Relaxed structures: CuAu(101) on LaOCl(001) (matlockite structure)

The metal film is strained to fit the substrate, and the learned potential PET-MAD placed it. DFT then relaxed the substrate's upper half and the film's two nearest planes, with the rest of the film rigid.

The interface (16 Au, 12 Cl, 16 Cu, 12 La and 12 O atoms), relaxed in r2SCAN+rVV10:
68
Lattice="4.1015 4.1015 0 -8.203 4.1015 0 0 0 32.753" pbc="T T F"
Cl -6.153 4.1 5.5
Cl -2.052 4.1 5.5
Cl 2.05 4.1 5.5
La -0.001 2.05 6.896
La -4.103 6.151 6.896
La -0.002 6.151 6.896
O -2.053 2.05 8.108
O 2.049 2.05 8.108
O -4.103 4.1 8.108
O -0.002 4.1 8.108
O 4.1 4.1 8.108
O -2.053 6.151 8.108
La -6.154 4.1 9.319
La -2.052 4.1 9.319
La 2.049 4.1 9.319
Cl -4.101 2.051 10.651
Cl 0 2.051 10.651
Cl -4.101 6.152 10.651
Cl -6.151 4.101 12.487
Cl -2.044 4.095 12.492
Cl 2.045 4.108 12.492
La -0.002 2.053 13.835
La 0.003 6.15 13.834
La -4.1 6.151 13.827
O -0.004 0.003 15.033
O 2.048 2.055 15.033
O -4.096 4.097 15.036
O -2.046 6.147 15.035
O -2.051 2.051 15.071
O 0.001 4.102 15.071
La -6.152 4.102 16.26
La -2.056 4.108 16.268
La 2.06 4.094 16.267
Cl -4.101 6.153 17.544
Cl 0.059 1.992 17.632
Cl -4.161 2.107 17.647
Cu 0.563 1.448 20.48
Au -2.001 1.96 20.529
Cu -4.558 2.474 20.452
Au 0.049 4.015 20.531
Au -5.09 5.03 20.53
Au -3.016 7.099 20.53
Cu 2.614 3.501 20.581
Cu -2.509 4.517 20.581
Au -0.505 0.48 22.784
Au 1.532 2.514 22.784
Cu -1.027 3.039 22.765
Au -3.598 3.539 22.779
Cu -6.15 4.058 22.773
Cu 1.035 5.076 22.768
Au -1.529 5.608 22.777
Cu -4.096 6.108 22.756
Cu 0.389 1.622 24.989
Au -2.174 2.135 24.989
Cu -4.738 2.647 24.989
Cu 2.44 3.673 24.989
Au -0.123 4.186 24.989
Cu -2.687 4.698 24.989
Au -5.25 5.211 24.989
Au -3.2 7.262 24.989
Au -0.964 0.925 27.205
Au 1.087 2.975 27.205
Cu -1.477 3.488 27.205
Au -4.04 4.001 27.205
Cu -6.604 4.513 27.205
Cu 0.574 5.539 27.205
Au -1.989 6.051 27.205
Cu -4.553 6.564 27.205

The strained film alone (16 Au and 16 Cu atoms), relaxed in r2SCAN+rVV10:
32
Lattice="4.1015 4.1015 0 -8.203 4.1015 0 0 0 32.753" pbc="T T F"
Au -1.985 1.945 20.512
Au 0.066 3.996 20.512
Au -5.062 5.021 20.51
Au -3.01 7.073 20.51
Cu 0.583 1.428 20.555
Cu -4.545 2.454 20.559
Cu 2.635 3.48 20.557
Cu -2.493 4.505 20.558
Cu -4.092 6.103 22.747
Au -0.507 0.467 22.792
Au 1.544 2.517 22.791
Cu -1.016 3.028 22.75
Au -3.583 3.543 22.791
Cu -6.143 4.052 22.752
Cu 1.035 5.077 22.751
Au -1.532 5.594 22.791
Cu 0.389 1.622 24.989
Au -2.174 2.135 24.989
Cu -4.738 2.647 24.989
Cu 2.44 3.673 24.989
Au -0.123 4.186 24.989
Cu -2.687 4.698 24.989
Au -5.25 5.211 24.989
Au -3.2 7.262 24.989
Au -0.964 0.925 27.205
Au 1.087 2.975 27.205
Cu -1.477 3.488 27.205
Au -4.04 4.001 27.205
Cu -6.604 4.513 27.205
Cu 0.574 5.539 27.205
Au -1.989 6.051 27.205
Cu -4.553 6.564 27.205

The substrate's slab alone (12 Cl, 12 La and 12 O atoms), relaxed in r2SCAN+rVV10:
36
Lattice="4.1015 4.1015 0 -8.203 4.1015 0 0 0 32.753" pbc="T T F"
Cl -6.153 4.1 5.5
Cl -2.052 4.1 5.5
Cl 2.05 4.1 5.5
La -0.001 2.05 6.896
La -4.103 6.151 6.896
La -0.002 6.151 6.896
O -2.053 2.05 8.108
O 2.049 2.05 8.108
O -4.103 4.1 8.108
O -0.002 4.1 8.108
O 4.1 4.1 8.108
O -2.053 6.151 8.108
La -6.154 4.1 9.319
La -2.052 4.1 9.319
La 2.049 4.1 9.319
Cl -4.101 2.051 10.651
Cl 0 2.051 10.651
Cl -4.101 6.152 10.651
Cl -6.152 4.101 12.461
Cl -2.051 4.101 12.461
Cl 2.051 4.101 12.461
La -0.002 2.05 13.79
La -4.103 6.152 13.79
La -0.002 6.152 13.79
O -2.053 2.05 15
O 2.049 2.05 15
O -4.103 4.101 15
O -0.002 4.101 15
O 4.1 4.101 15
O -2.053 6.151 15
La -6.154 4.101 16.211
La -2.052 4.101 16.211
La 2.049 4.101 16.211
Cl -0.001 2.05 17.608
Cl -4.103 6.151 17.608
Cl -0.001 6.151 17.608

The strained film alone (16 Au and 16 Cu atoms), relaxed in r2SCAN+rVV10:
32
Lattice="4.1015 4.1015 0 -8.203 4.1015 0 0 0 32.753" pbc="T T F"
Au -2.272 2.202 19.831
Au -0.221 4.253 19.831
Au -5.348 5.279 19.831
Au -3.298 7.329 19.831
Cu 0.297 1.684 19.898
Cu -4.829 2.71 19.898
Cu 2.348 3.735 19.898
Cu -2.779 4.76 19.898
Au -0.82 0.75 22.131
Au 1.231 2.801 22.131
Cu -1.332 3.314 22.075
Au -3.896 3.827 22.131
Cu -6.459 4.339 22.075
Cu 0.718 5.365 22.075
Au -1.845 5.877 22.131
Cu -4.409 6.39 22.075
Cu 0.135 1.849 24.322
Au -2.429 2.362 24.322
Cu -4.992 2.875 24.322
Cu 2.186 3.9 24.322
Au -0.378 4.413 24.322
Cu -2.941 4.926 24.322
Au -5.505 5.438 24.322
Au -3.454 7.489 24.322
Au -1.218 1.152 26.538
Au 0.832 3.203 26.538
Cu -1.731 3.715 26.537
Au -4.294 4.228 26.538
Cu -6.858 4.741 26.537
Cu 0.32 5.766 26.537
Au -2.244 6.279 26.538
Cu -4.807 6.792 26.537
